Relaxed crystal structures

SrVO3 (P4mm), relaxed in HSE06:
{"group": "P4mm", "cell": {"a": 3.876, "c": 3.846}, "sites": [["Sr", "1a", 0, 0, 0], ["V", "1b", 0.5, 0.5, 0.5131], ["O", "1b", 0.5, 0.5, 0.959], ["O", "2c", 0.5, 0, 0.4611]]}

Ca2VO4 (Pbca), relaxed in HSE06:
{"group": "Pbca", "cell": {"a": 5.469, "b": 5.402, "c": 11.447}, "sites": [["Ca", "8c", 0.0135, 0.0226, 0.3574], ["V", "4a", 0, 0, 0], ["O", "8c", 0.2264, 0.2741, 0.0201], ["O", "8c", 0.9432, 0.9901, 0.161]]}

Sr4VO6 (I4/mmm), relaxed in HSE06:
{"group": "I4/mmm", "cell": {"a": 3.753, "c": 22.96}, "sites": [["Sr", "4e", 0, 0, 0.4171], ["Sr", "4e", 0, 0, 0.1952], ["V", "2a", 0, 0, 0], ["O", "4c", 0, 0.5, 0], ["O", "4e", 0, 0, 0.0875], ["O", "4e", 0, 0, 0.3057]]}

Bi2VO5 (Pbcn), relaxed in HSE06:
{"group": "Pbcn", "cell": {"a": 5.293, "b": 15.861, "c": 5.258}, "sites": [["Bi", "4c", 0, 0.0787, 0.25], ["Bi", "4c", 0, 0.4155, 0.25], ["V", "4c", 0, 0.7657, 0.25], ["O", "4c", 0, 0.8779, 0.25], ["O", "8d", 0.2187, 0.2815, 0.5419], ["O", "8d", 0.2376, 0.4983, 0.9955]]}
